Relaxed structures from a DFT study of the gas-phase protolysis Ir(CH2CHCH2)(CO)3 + HCl → IrCl(CO)3 + CH3CHCH2

They can include metastable forms and fragments. Learned potentials proposed many of the starting structures.

The products' complex (6 C, 1 Cl, 6 H, 1 Ir and 3 O atoms, singlet), relaxed in ωB97X-D3(BJ):
17
pbc="F F F"
Ir 0.235 0.619 0.758
C -1.254 -0.91 -1.623
H -1.159 -1.707 -2.38
H -1.973 -1.236 -0.862
C 0.106 -0.626 -1.026
H 0.83 -0.277 -1.774
C 0.662 -1.373 0.068
H 1.726 -1.629 0.06
H 0.024 -2.096 0.587
C 0.696 0.628 2.692
O 0.929 0.586 3.801
C -0.75 2.282 0.33
O -1.369 3.193 0.062
C 1.905 1.216 0.145
O 2.921 1.555 -0.245
Cl -1.866 -0.207 1.532
H -1.662 -0.019 -2.124
